Relaxed crystal structures

ScHfN (Cmmm), relaxed in r2SCAN:
{"group": "Cmmm", "cell": {"a": 7.462, "b": 7.616, "c": 3.262}, "sites": [["Sc", "4i", 0, 0.2992, 0], ["Hf", "4h", 0.2047, 0, 0.5], ["N", "2a", 0, 0, 0], ["N", "2c", 0.5, 0, 0.5]]}

Sc2Hf2N3 (R-3m), relaxed in r2SCAN:
{"group": "R-3m", "cell": {"a": 3.202, "c": 31.02}, "sites": [["Hf", "6c", 0, 0, 0.1249], ["Sc", "6c", 0, 0, 0.2924], ["N", "3a", 0, 0, 0], ["N", "6c", 0, 0, 0.4178]]}

Lu2Hf2N3 (R-3m), relaxed in r2SCAN:
{"group": "R-3m", "cell": {"a": 3.284, "c": 31.856}, "sites": [["Hf", "6c", 0, 0, 0.1263], ["Lu", "6c", 0, 0, 0.2908], ["N", "3a", 0, 0, 0], ["N", "6c", 0, 0, 0.4208]]}

ScHfN (R3m), relaxed in r2SCAN:
{"group": "R3m", "cell": {"a": 3.192, "c": 46.638}, "sites": [["Hf", "3a", 0, 0, 0], ["Hf", "3a", 0, 0, 0.8917], ["Hf", "3a", 0, 0, 0.2781], ["Sc", "3a", 0, 0, 0.3889], ["Sc", "3a", 0, 0, 0.7769], ["Sc", "3a", 0, 0, 0.1651], ["N", "3a", 0, 0, 0.6941], ["N", "3a", 0, 0, 0.0838], ["N", "3a", 0, 0, 0.4733]]}

ScHfN (R3m), relaxed in LDA:
{"group": "R3m", "cell": {"a": 3.136, "c": 45.681}, "sites": [["Hf", "3a", 0, 0, 0], ["Hf", "3a", 0, 0, 0.8917], ["Hf", "3a", 0, 0, 0.2778], ["Sc", "3a", 0, 0, 0.3891], ["Sc", "3a", 0, 0, 0.7769], ["Sc", "3a", 0, 0, 0.1653], ["N", "3a", 0, 0, 0.6937], ["N", "3a", 0, 0, 0.0839], ["N", "3a", 0, 0, 0.474]]}

Sc5Hf4N6 (R-3m), relaxed in r2SCAN:
{"group": "R-3m", "cell": {"a": 3.185, "c": 69.781}, "sites": [["Sc", "3a", 0, 0, 0], ["Sc", "6c", 0, 0, 0.3704], ["Sc", "6c", 0, 0, 0.7407], ["Hf", "6c", 0, 0, 0.1118], ["Hf", "6c", 0, 0, 0.815], ["N", "6c", 0, 0, 0.6853], ["N", "6c", 0, 0, 0.0559], ["N", "6c", 0, 0, 0.4267]]}

Sc8Hf6N9 (R-3m), relaxed in r2SCAN:
{"group": "R-3m", "cell": {"a": 3.185, "c": 108.393}, "sites": [["Sc", "6c", 0, 0, 0.6786], ["Sc", "6c", 0, 0, 0.0359], ["Sc", "6c", 0, 0, 0.3931], ["Sc", "6c", 0, 0, 0.7502], ["Hf", "6c", 0, 0, 0.1078], ["Hf", "6c", 0, 0, 0.7982], ["Hf", "6c", 0, 0, 0.155], ["N", "3a", 0, 0, 0], ["N", "6c", 0, 0, 0.3573], ["N", "6c", 0, 0, 0.7146], ["N", "6c", 0, 0, 0.0719], ["N", "6c", 0, 0, 0.4294]]}

Sc8Hf6N9 (R3m), relaxed in r2SCAN:
{"group": "R3m", "cell": {"a": 3.19, "c": 108.756}, "sites": [["Sc", "3a", 0, 0, 0.3214], ["Sc", "3a", 0, 0, 0.9643], ["Sc", "3a", 0, 0, 0.6071], ["Sc", "3a", 0, 0, 0.2501], ["Sc", "3a", 0, 0, 0.6785], ["Sc", "3a", 0, 0, 0.0355], ["Sc", "3a", 0, 0, 0.3925], ["Sc", "3a", 0, 0, 0.7493], ["Hf", "3a", 0, 0, 0.8926], ["Hf", "3a", 0, 0, 0.2023], ["Hf", "3a", 0, 0, 0.8451], ["Hf", "3a", 0, 0, 0.1083], ["Hf", "3a", 0, 0, 0.7975], ["Hf", "3a", 0, 0, 0.1546], ["N", "3a", 0, 0, 0.0001], ["N", "3a", 0, 0, 0.6429], ["N", "3a", 0, 0, 0.2857], ["N", "3a", 0, 0, 0.9285], ["N", "3a", 0, 0, 0.5711], ["N", "3a", 0, 0, 0.3573], ["N", "3a", 0, 0, 0.7147], ["N", "3a", 0, 0, 0.0722], ["N", "3a", 0, 0, 0.4999]]}
